Relaxed surfaces of VLiBeO4 (I-4)

Miller indices refer to the conventional cell with roughly a = 4.5 Å, c = 7.5 Å. A slab's termination, or an adsorbate's site, needn't be the most stable one. Unless it was free, the lattice is the bulk crystal's, which may come from another functional.

A (112) slab (5 Be, 5 Li, 20 O and 5 V atoms), relaxed in r2SCAN with the first 14 atoms held:
35
Lattice="4.9638 0 0 0 6.3533 0 0 0 26.8305" pbc="T T F"
O 3.292 1.779 12.162
O 0.728 6.059 12.228
O 0.484 3.471 12.521
O 2.916 4.574 12.614
Li 3.829 0 12.991
V 3.829 3.177 12.991
Be 1.347 4.765 12.991
O 1.26 4.956 14.603
O 3.659 2.883 14.669
O 3.415 0.294 14.962
O 0.883 1.398 15.055
V 1.796 0 15.432
Be 4.278 1.588 15.432
Li 1.796 3.177 15.432
O 2.525 1.731 7.37
O 4.623 3.438 7.657
O 2.055 4.57 7.69
V 3.003 3.124 8.076
Li 2.669 6.351 8.054
Be 0.648 4.397 8.248
O 0.372 4.985 9.668
O 2.785 2.906 9.796
O 2.513 0.303 10.09
O 4.963 1.408 10.177
Be 3.379 1.623 10.534
V 0.903 0.011 10.551
Li 0.979 3.14 10.617
O 4.205 1.729 17.035
O 1.683 6.022 17.121
O 1.452 3.464 17.326
Be 2.359 4.663 17.59
Li 4.697 0.006 17.814
O 3.845 4.59 17.879
V 4.817 3.074 17.962
O 4.954 2.576 19.463

A (110) slab (8 Be, 8 Li, 32 O and 8 V atoms), relaxed in r2SCAN:
56
Lattice="6.3533 0 0 0 7.6286 0 0 0 27.2666" pbc="T T F"
O 3.175 3.094 7.559
O 6.306 6.559 7.68
Li 3.148 1.233 8.142
Be 6.307 5.223 8.52
O 4.938 1.072 8.813
V 3.04 4.048 8.84
O 1.45 4.726 8.775
V 6.303 0.105 8.898
O 1.417 1.042 9.039
O 4.744 4.847 9.058
O 2.957 2.941 10.227
O 6.104 6.73 10.314
Be 1.652 1.924 10.376
Li 4.797 2.15 10.372
Be 4.84 5.719 10.456
O 0.3 2.73 10.807
O 3.489 6.521 10.786
O 1.854 0.9 11.652
O 5.031 4.688 11.714
Li 0.079 0.033 12.009
Li 3.198 3.949 12.035
V 3.219 7.601 12.044
V 0.081 3.802 12.113
O 4.599 1.041 12.209
O 1.463 4.76 12.413
O 6.06 2.905 13.523
O 2.896 6.753 13.506
Be 4.74 1.952 13.582
Be 1.613 5.766 13.684
O 0.293 6.719 13.744
O 3.457 2.939 13.76
O 4.89 0.946 14.854
O 1.754 4.855 15.058
Li 3.155 0.135 15.231
V 3.134 3.786 15.222
V 6.272 7.616 15.154
Li 6.274 3.847 15.258
O 1.322 0.874 15.552
O 4.499 4.715 15.615
O 2.864 2.706 16.48
O 6.053 6.545 16.46
Be 1.513 1.905 16.811
Be 4.701 5.738 16.891
Li 1.557 5.964 16.895
O 0.249 2.916 16.953
O 3.397 6.755 17.04
O 1.609 1.033 18.208
O 4.936 4.857 18.228
V 3.314 0.234 18.427
V 0.05 3.919 18.369
O 4.904 0.911 18.491
O 1.416 4.886 18.454
Be 0.047 1.409 18.747
Li 3.205 5.047 19.124
O 0.047 2.745 19.587
O 3.178 6.908 19.707

A (101) slab (4 Be, 4 Li, 16 O and 4 V atoms), relaxed in r2SCAN with the first 11 atoms held:
28
Lattice="4.4924 0 0 -2.2462 4.4265 0 0 0 29.2598" pbc="T T F"
O 0.78 4.088 11.577
O 1.05 1.076 12.893
V 0 4.294 13.087
O -0.78 2.874 13.639
Be 0 1.511 14.054
O 3.442 0.284 14.238
Li 2.246 3.154 15.022
O 0.78 1.808 15.449
O -1.196 3.223 16.764
V 0 2.014 16.958
O 3.712 0.595 17.51
O 3.129 2.094 7.7
Li -0.227 3.699 7.83
O 1.149 3.3 9.07
V 2.347 2.071 9.156
O 1.556 0.547 9.515
Be 0.065 3.683 10.203
O -0.98 2.452 10.378
Li 0.046 0.899 11.086
Be 2.248 3.657 17.94
O 1.196 2.428 18.11
Li 2.233 0.82 18.817
O -1.487 3.981 19.336
O 3.19 0.937 20.577
V 2.194 4.188 20.839
O 1.5 2.778 21.431
Be 2.021 1.357 21.477
O 1.05 0.296 21.993

A (100) slab (5 Be, 5 Li, 20 O and 5 V atoms), relaxed in r2SCAN:
35
Lattice="4.4924 0 0 0 7.6286 0 0 0 25.937" pbc="T T F"
O 0.66 6.314 7.441
O 3.603 0.99 7.707
Li 0.009 4.772 8.383
V 0.155 7.492 8.453
Be 2.615 1.627 8.686
O 1.456 0.779 9.224
O 2.967 3 9.34
O 3.759 6.642 9.706
O 1.103 4.838 10.001
V 2.263 3.807 10.689
Li 2.29 7.492 10.73
Be 0.012 5.734 10.793
O 3.477 4.698 11.509
O 0.802 6.691 11.824
O 1.489 2.848 11.873
O 3.302 0.968 12.165
V 0 0.036 12.968
Be 2.246 1.903 12.968
Li 0 3.751 12.968
O 1.19 0.968 13.772
O 3.003 2.848 14.064
O 3.69 6.691 14.113
O 1.015 4.698 14.428
Be 4.481 5.734 15.144
V 2.23 3.807 15.248
Li 2.202 7.492 15.207
O 3.39 4.838 15.936
O 0.733 6.642 16.231
O 1.525 3 16.597
O 3.037 0.779 16.713
Be 1.878 1.627 17.251
V 4.338 7.492 17.484
Li 4.484 4.772 17.554
O 0.889 0.99 18.23
O 3.833 6.314 18.496
